Relaxed structures: I4/mmm Li2CN2(101) on P3221 SiO2(10-10)

3 cells of Li2CN2(101) on 2 of SiO2(10-10), with [1-3-1] along [1-21-3]; the film is strained by +3.1% and −1.3% in the plane and −0.5% along its normal. The learned potential PET-MAD placed the film on the substrate, for up to three pairs of terminations. DFT then relaxed up to 6 Å on each side of the interface, with the rest of the substrate held and the rest of the film rigid, and the same atoms of each slab alone.

The interface (18 C, 36 Li, 36 N, 60 O and 30 Si atoms), relaxed in r2SCAN+rVV10:
180
Lattice="4.874 5.3827 0 -4.874 5.3827 0 0 0 53.76" pbc="T T F"
O -0.401 4.505 6.687
O -0.401 9.888 6.687
Si -0.031 3.753 7.938
Si -0.031 9.136 7.938
O -0.739 2.419 8.48
O -0.739 7.802 8.48
O -3.799 4.196 9.034
O 1.075 4.196 9.034
O -2.746 6.56 9.624
O 2.128 6.56 9.624
Si -1.279 1.794 9.87
Si -1.279 7.177 9.87
Si -3.714 5.38 10.146
Si 1.16 5.38 10.146
O -0.319 0.599 10.377
O -0.319 5.982 10.377
O -1.312 2.972 10.973
O -1.312 8.355 10.973
O -3.178 4.76 11.529
O 1.696 4.76 11.529
Si -2.255 3.579 12.133
Si 2.619 3.579 12.133
O 1.676 2.396 12.697
O 1.676 7.778 12.697
O -1.33 4.193 13.297
O 3.544 4.193 13.297
O -0.345 1.19 13.866
O -0.345 6.573 13.866
Si 1.132 1.794 14.092
Si 1.132 7.177 14.092
Si -1.305 5.383 14.392
Si 3.569 5.383 14.392
O -2.782 5.987 14.618
O 2.092 5.987 14.618
O 1.107 2.984 15.186
O 1.107 8.367 15.186
O -0.762 4.779 15.784
O 4.112 4.779 15.784
Si 0.173 3.588 16.352
Si 0.173 8.971 16.352
O -0.762 2.398 16.921
O -0.762 7.781 16.921
O -3.767 4.193 17.518
O 1.107 4.193 17.518
O -2.782 6.573 18.087
O 2.092 6.573 18.087
Si -1.305 1.794 18.313
Si -1.305 7.177 18.313
Si -3.742 5.383 18.613
Si 1.132 5.383 18.613
O -0.345 0.604 18.839
O -0.345 5.987 18.839
O -1.33 2.984 19.407
O -1.33 8.367 19.407
O -3.199 4.779 20.005
O 1.675 4.779 20.005
Si -2.264 3.588 20.573
Si 2.61 3.588 20.573
O 1.675 2.398 21.142
O 1.675 7.781 21.142
O -1.33 4.193 21.739
O 3.544 4.193 21.739
O -0.345 1.19 22.308
O -0.345 6.573 22.308
Si 1.132 1.794 22.534
Si 1.132 7.177 22.534
Si -1.307 5.387 22.828
Si 3.571 5.379 22.84
O -2.796 5.969 23.039
O 2.099 5.995 23.067
O 1.155 3.003 23.637
O 1.042 8.343 23.64
O 4.081 4.738 24.236
O -0.739 4.769 24.196
Si -0.076 8.755 24.728
Si 0.284 3.696 24.82
O -1.119 7.538 24.987
O -0.534 2.499 25.508
O 1.141 4.488 25.956
O 0.697 9.001 26.126
O -2.505 5.631 26.298
Si -1.562 6.95 26.454
O 2.356 6.742 26.656
Si -0.991 1.837 26.905
Si -3.731 4.878 27.007
O -0.153 0.44 27.14
Si 1.235 5.673 27.057
O -0.186 6.425 27.199
O -2.116 8.049 27.423
O -0.668 2.667 28.208
Li 1.221 3.11 28.317
Li -0.506 8.066 28.431
N -3.559 4.348 28.64
N 1.523 5.12 28.671
Li 0.138 0.853 29.071
C 2.472 5.425 29.421
C -2.62 4.353 29.48
N 1.324 2.026 30.07
Li -0.572 2.715 30.211
N 3.362 5.702 30.18
C -2.357 7.564 30.185
N -1.126 7.725 30.299
N -1.813 4.353 30.355
Li -0.47 5.882 30.611
Li -0.396 9.477 30.741
Li 3.584 6.033 32.247
Li -1.374 4.178 32.336
Li -1.255 7.742 32.36
N -0.439 2.438 32.671
N -0.389 5.91 32.687
N -0.404 9.596 32.724
C 0.717 2.42 33.084
C 0.764 5.952 33.111
C 0.746 9.593 33.158
N 1.877 2.401 33.507
N 1.919 5.999 33.525
N -2.978 4.2 33.581
Li -2.068 2.394 33.929
Li 2.805 4.188 33.929
Li -2.068 5.982 33.929
Li 2.041 2.409 35.595
Li -2.833 4.203 35.595
Li 2.041 5.998 35.595
N -1.87 2.474 35.968
N 3.004 4.268 35.968
N -1.87 6.062 35.968
C -0.734 2.398 36.432
C -0.734 5.987 36.432
C -0.734 9.575 36.432
N 0.4 2.323 36.897
N 0.4 5.912 36.897
N 0.4 9.5 36.897
Li 1.364 4.188 37.268
Li -3.51 5.982 37.268
Li 1.364 7.777 37.268
Li 0.6 2.409 38.934
Li 0.6 5.998 38.934
Li 0.6 9.586 38.934
N 1.562 4.268 39.307
N -3.312 6.062 39.307
N 1.562 7.856 39.307
C 2.698 4.193 39.771
C -2.176 5.987 39.771
C 2.698 7.781 39.771
N -1.042 2.323 40.236
N -1.042 5.912 40.236
N -1.042 9.5 40.236
Li -0.077 0.6 40.607
Li -0.077 4.188 40.607
Li -0.077 7.777 40.607
Li -0.841 2.409 42.273
Li -0.841 5.998 42.273
Li -0.841 9.586 42.273
N 0.121 0.679 42.646
N 0.121 4.268 42.646
N 0.121 7.856 42.646
C 1.27 4.247 43.074
C -3.603 6.041 43.074
C 1.27 7.835 43.074
N 2.42 4.232 43.502
N -2.455 6.027 43.502
N 2.419 7.821 43.502
Li -1.538 4.234 43.925
Li 3.336 6.028 43.925
Li -1.538 7.822 43.925
Li 2.518 4.235 45.563
Li -2.357 6.03 45.563
Li 2.518 7.824 45.563
N -1.491 4.234 46.006
N 3.383 6.028 46.006
N -1.491 7.822 46.006
C -0.317 0.647 46.381
C -0.317 4.235 46.381
C -0.317 7.824 46.381
N 0.851 4.238 46.741
N -4.023 6.032 46.741
N 0.851 7.827 46.741
Li 1.64 2.443 47.079
Li -3.234 4.237 47.079
Li 1.64 6.031 47.079

The strained slab of I4/mmm Li2CN2(101) alone (18 C, 36 Li and 36 N atoms), relaxed in r2SCAN+rVV10:
90
Lattice="4.874 5.3827 0 -4.874 5.3827 0 0 0 32" pbc="T T F"
Li 0.416 0.604 7.056
Li 0.416 4.192 7.056
Li 0.416 7.781 7.056
N 1.187 2.398 7.395
N -3.687 4.192 7.395
N 1.187 5.987 7.395
C -2.511 4.192 7.737
C 2.363 5.986 7.737
C -2.511 7.78 7.737
N -1.331 4.191 8.092
N 3.543 5.985 8.091
N -1.331 7.78 8.092
Li -0.48 2.397 8.548
Li -0.48 5.985 8.548
Li -0.48 9.574 8.548
Li -1.306 4.191 10.185
Li 3.568 5.985 10.185
Li -1.306 7.779 10.185
N -0.409 2.396 10.605
N -0.409 5.984 10.605
N -0.409 9.573 10.605
C 0.748 2.401 11.015
C 0.749 5.989 11.015
C 0.749 9.578 11.015
N 1.908 2.405 11.423
N -2.966 4.199 11.423
N 1.908 5.993 11.423
Li -2.054 2.394 11.824
Li 2.82 4.188 11.824
Li -2.054 5.982 11.824
Li 2.056 2.409 13.491
Li -2.818 4.203 13.491
Li 2.056 5.997 13.491
N -1.855 2.474 13.863
N 3.019 4.268 13.863
N -1.855 6.062 13.863
C -0.72 2.398 14.327
C -0.72 5.987 14.327
C -0.72 9.575 14.327
N 0.415 2.323 14.793
N 0.415 5.911 14.793
N 0.415 9.5 14.793
Li 1.379 4.188 15.163
Li -3.495 5.982 15.163
Li 1.379 7.777 15.163
Li 0.615 2.409 16.83
Li 0.615 5.997 16.83
Li 0.615 9.586 16.83
N 1.577 4.268 17.202
N -3.297 6.062 17.202
N 1.577 7.856 17.202
C -2.161 2.398 17.666
C 2.713 4.193 17.666
C -2.161 5.987 17.666
N -1.027 2.323 18.132
N -1.027 5.911 18.132
N -1.027 9.5 18.132
Li -0.063 0.6 18.502
Li -0.063 4.188 18.502
Li -0.063 7.777 18.502
Li -0.827 2.409 20.169
Li -0.827 5.997 20.169
Li -0.827 9.586 20.169
N 0.136 0.679 20.541
N 0.136 4.268 20.541
N 0.136 7.856 20.541
C 1.285 4.247 20.969
C -3.589 6.041 20.969
C 1.285 7.835 20.969
N 2.434 4.232 21.397
N -2.44 6.026 21.397
N 2.434 7.821 21.397
Li -1.523 4.233 21.82
Li 3.351 6.028 21.82
Li -1.523 7.822 21.82
Li 2.532 4.235 23.458
Li -2.342 6.03 23.458
Li 2.532 7.824 23.458
N -1.476 4.234 23.901
N 3.398 6.028 23.901
N -1.476 7.822 23.901
C -0.302 0.647 24.276
C -0.302 4.235 24.276
C -0.302 7.824 24.276
N 0.866 4.238 24.636
N -4.008 6.032 24.636
N 0.866 7.827 24.636
Li 1.655 2.442 24.974
Li -3.219 4.237 24.974
Li 1.655 6.031 24.974

The interface (18 C, 36 Li, 36 N, 60 O and 30 Si atoms), relaxed in r2SCAN+rVV10:
180
Lattice="4.874 5.3827 0 -4.874 5.3827 0 0 0 53.76" pbc="T T F"
O 0.984 3.945 6.962
O 0.984 9.328 6.962
O -2.121 6.143 7.201
O 2.752 6.143 7.201
Si -3.406 5.165 7.752
Si 1.468 5.165 7.752
Si -1.036 1.584 7.969
Si -1.036 6.967 7.969
O 0.406 1.032 8.058
O 0.406 6.415 8.058
O -1.316 2.802 8.914
O -1.316 8.185 8.914
O -2.904 4.863 9.316
O 1.97 4.863 9.316
Si -2.238 3.586 10.011
Si 2.636 3.586 10.011
O 1.626 2.47 10.586
O 1.626 7.852 10.586
O -1.302 4.16 11.197
O 3.572 4.16 11.197
O -0.342 1.18 11.72
O -0.342 6.563 11.72
Si 1.129 1.802 11.965
Si 1.129 7.185 11.965
Si -1.305 5.383 12.266
Si 3.569 5.383 12.266
O -2.782 5.987 12.492
O 2.092 5.987 12.492
O 1.107 2.984 13.06
O 1.107 8.367 13.06
O -0.762 4.779 13.658
O 4.112 4.779 13.658
Si 0.173 3.588 14.227
Si 0.173 8.971 14.227
O -0.762 2.398 14.795
O -0.762 7.781 14.795
O -3.767 4.193 15.393
O 1.107 4.193 15.393
O -2.782 6.573 15.961
O 2.092 6.573 15.961
Si -1.305 1.794 16.187
Si -1.305 7.177 16.187
Si -3.742 5.383 16.487
Si 1.132 5.383 16.487
O -0.345 0.604 16.713
O -0.345 5.987 16.713
O -1.33 2.984 17.282
O -1.33 8.367 17.282
O -3.199 4.779 17.88
O 1.675 4.779 17.88
Si -2.264 3.588 18.448
Si 2.61 3.588 18.448
O 1.675 2.398 19.016
O 1.675 7.781 19.016
O -1.33 4.193 19.614
O 3.544 4.193 19.614
O -0.345 1.19 20.182
O -0.345 6.573 20.182
Si 1.132 1.794 20.408
Si 1.132 7.177 20.408
Si -1.305 5.383 20.708
Si 3.569 5.383 20.708
O -2.782 5.987 20.934
O 2.092 5.987 20.934
O 1.107 2.984 21.503
O 1.107 8.367 21.503
O -0.753 4.786 22.1
O 4.107 4.775 22.101
Si 0.158 3.579 22.665
Si 0.138 8.936 22.657
O -0.806 7.699 23.107
O -0.809 2.428 23.246
O 1.062 4.146 23.876
O 1.004 9.493 23.898
O 2.03 6.554 24.248
O -2.801 6.446 24.266
Si -1.371 7.146 24.513
Si -1.397 1.791 24.601
Si -3.822 5.379 24.911
Si 1.096 5.405 24.88
O -0.433 0.596 25.108
O -0.37 6.028 25.145
O -1.469 8.416 25.505
O -1.589 2.889 25.77
O 1.718 4.923 26.317
O -3.356 4.811 26.363
Si 2.295 3.368 26.654
O 1.16 2.318 26.801
Si -2.445 3.575 26.962
Li 1.26 6.206 27.849
O 1.434 8.047 27.801
Li -0.012 10.143 27.822
Li -0.09 2.417 28.033
N 3.232 3.587 28.103
N -1.232 4.216 28.063
C 2.645 3.178 29.126
C -1.831 4.492 29.142
N -0.522 0.858 29.174
C 3.191 6.171 29.549
Li 1.374 8.076 29.818
N 2.003 6.117 29.89
N 2.043 2.801 30.093
N -2.45 4.704 30.14
Li -3.746 6.355 30.311
Li 1.054 4.521 30.469
Li -3 4.54 32.017
Li 1.86 6.36 31.953
Li 1.888 2.734 32.066
N 0.952 8.143 32.25
N 0.945 4.545 32.441
N -3.913 6.338 32.406
C -0.177 8.134 32.737
C -0.198 0.956 32.811
C -0.209 4.538 32.864
N 3.515 6.34 33.217
N -1.306 8.125 33.232
N -1.362 4.531 33.279
Li -2.255 2.754 33.625
Li 2.619 4.548 33.625
Li -2.255 6.342 33.625
Li -1.491 4.533 35.291
Li 3.383 6.327 35.291
Li -1.491 8.121 35.291
N 2.42 4.468 35.664
N -2.454 6.262 35.664
N 2.42 8.057 35.664
C 1.285 4.543 36.127
C -3.589 6.338 36.127
C 1.285 8.132 36.127
N 0.15 1.03 36.593
N 0.15 4.619 36.593
N 0.15 8.207 36.593
Li -0.814 2.754 36.964
Li 4.06 4.548 36.964
Li -0.814 6.342 36.964
Li -0.05 0.944 38.63
Li -0.05 4.533 38.63
Li -0.05 8.121 38.63
N -1.012 2.674 39.003
N 3.862 4.468 39.003
N -1.012 6.262 39.003
C -2.148 2.749 39.466
C 2.726 4.543 39.466
C -2.148 6.338 39.466
N 1.592 4.619 39.932
N -3.282 6.413 39.932
N 1.592 8.207 39.932
Li 0.627 2.754 40.303
Li 0.627 6.342 40.303
Li 0.627 9.931 40.303
Li 1.392 4.533 41.969
Li -3.482 6.327 41.969
Li 1.392 8.121 41.969
N 0.429 2.674 42.342
N 0.429 6.262 42.342
N 0.429 9.851 42.342
C -0.72 2.695 42.77
C -0.72 6.284 42.77
C -0.72 9.872 42.77
N -1.869 2.71 43.198
N 3.005 4.504 43.198
N -1.869 6.298 43.198
Li 2.088 2.708 43.621
Li -2.786 4.503 43.621
Li 2.088 6.297 43.621
Li -1.967 2.706 45.259
Li 2.907 4.501 45.259
Li -1.967 6.295 45.259
N 2.041 2.708 45.702
N -2.833 4.502 45.702
N 2.041 6.297 45.702
C 0.867 2.707 46.077
C -4.007 4.501 46.077
C 0.867 6.295 46.077
N -0.301 2.704 46.437
N -0.301 6.292 46.437
N -0.301 9.881 46.437
Li -1.09 4.499 46.775
Li 3.784 6.294 46.775
Li -1.09 8.088 46.775
